Relaxed surfaces of SBaSc2Sb2Zr2 (I4/mmm)

Miller indices refer to the conventional cell with roughly a = 4.3 Å, c = 22.0 Å. A slab's termination, or an adsorbate's site, needn't be the most stable one. Unless it was free, the lattice is the bulk crystal's, which may come from another functional.

A (001) slab with BaS beyond the crystal's formula (Ba2S2Sb2Sc2Zr2), relaxed in r2SCAN:
10
Lattice="4.3094 0 0 0 4.3094 0 0 0 26.7117" pbc="T T F"
Ba 2.155 2.155 7.79
S 0 0 8.167
Sc 0 0 10.756
Sb 2.155 2.155 11.203
Zr 2.155 0 13.356
Zr 0 2.155 13.356
Sb 0 0 15.509
Sc 2.155 2.155 15.956
S 2.155 2.155 18.545
Ba 0 0 18.922
